Relaxed structures: NiAl(110) on CaO(001) (rock salt structure)

The metal film is strained to fit the substrate, and the learned potential PET-MAD placed it. DFT then relaxed the substrate's upper half and the film's two nearest planes, with the rest of the film rigid.

The substrate's slab alone (24 Ca and 24 O atoms), relaxed in r2SCAN+rVV10:
48
Lattice="3.3798 3.3798 0 -10.1394 10.1394 0 0 0 27.1641" pbc="T T F"
Ca -1.69 1.689 5.5
Ca 1.69 1.689 5.5
O 0 3.379 5.522
O 3.38 3.379 5.522
Ca -5.07 5.069 5.5
Ca -1.69 5.069 5.5
O -3.38 6.759 5.522
O 0 6.759 5.522
Ca -8.449 8.449 5.5
Ca -5.07 8.449 5.5
O -6.76 10.139 5.522
O -3.38 10.139 5.522
Ca 0 0 7.859
O -1.69 1.69 7.859
O 1.69 1.69 7.859
Ca -3.38 3.38 7.859
Ca 0 3.38 7.859
O -5.07 5.07 7.859
O -1.69 5.07 7.859
Ca -6.76 6.76 7.859
Ca -3.38 6.76 7.859
O -8.45 8.45 7.859
O -5.07 8.45 7.859
Ca -6.76 10.139 7.859
O 0 0 10.268
Ca -1.69 1.69 10.257
Ca 1.69 1.69 10.257
O -3.38 3.38 10.268
O 0 3.38 10.268
Ca -5.07 5.07 10.257
Ca -1.69 5.07 10.257
O -6.76 6.76 10.268
O -3.38 6.76 10.268
Ca -8.45 8.449 10.257
Ca -5.07 8.449 10.257
O -6.76 10.139 10.268
Ca 0 0 12.62
O -1.69 1.69 12.596
O 1.69 1.69 12.596
Ca -3.38 3.38 12.62
Ca 0 3.38 12.62
O -5.07 5.07 12.596
O -1.69 5.069 12.596
Ca -6.76 6.759 12.62
Ca -3.38 6.76 12.62
O -8.45 8.449 12.596
O -5.07 8.449 12.596
Ca -6.76 10.139 12.62

The strained film alone (24 Al and 24 Ni atoms), relaxed in r2SCAN+rVV10:
48
Lattice="3.3798 3.3798 0 -10.1394 10.1394 0 0 0 27.1641" pbc="T T F"
Al -0.942 2.051 14.81
Al -0.379 5.994 14.81
Al -3.195 6.557 14.81
Al -6.012 7.121 14.81
Al -5.448 11.064 14.81
Al -8.265 11.627 14.81
Ni 0.748 3.741 15.012
Ni -2.069 4.304 15.012
Ni -1.505 8.247 15.012
Ni -4.322 8.811 15.012
Ni -7.138 9.374 15.012
Ni -6.575 13.317 15.012
Ni 0.466 1.768 16.942
Al 2.156 3.458 16.913
Al -0.66 4.021 16.913
Al -3.477 4.585 16.913
Ni 1.03 5.711 16.942
Ni -1.787 6.274 16.942
Ni -4.603 6.838 16.942
Al -2.914 8.528 16.913
Al -5.73 9.091 16.913
Al -8.547 9.654 16.913
Ni -4.04 10.781 16.942
Ni -6.856 11.344 16.942
Al -0.942 2.049 18.931
Ni 0.748 3.739 18.931
Ni -2.068 4.303 18.931
Al -0.378 5.992 18.931
Al -3.195 6.556 18.931
Al -6.011 7.119 18.931
Ni -1.505 8.246 18.931
Ni -4.322 8.809 18.931
Ni -7.138 9.372 18.931
Al -5.448 11.062 18.931
Al -8.265 11.626 18.931
Ni -6.575 13.315 18.931
Ni 0.467 1.768 20.951
Al 2.156 3.458 20.951
Al -0.66 4.021 20.951
Al -3.477 4.584 20.951
Ni 1.03 5.711 20.951
Ni -1.787 6.274 20.951
Ni -4.603 6.837 20.951
Al -2.913 8.527 20.951
Al -5.73 9.091 20.951
Al -8.546 9.654 20.951
Ni -4.04 10.781 20.951
Ni -6.856 11.344 20.951
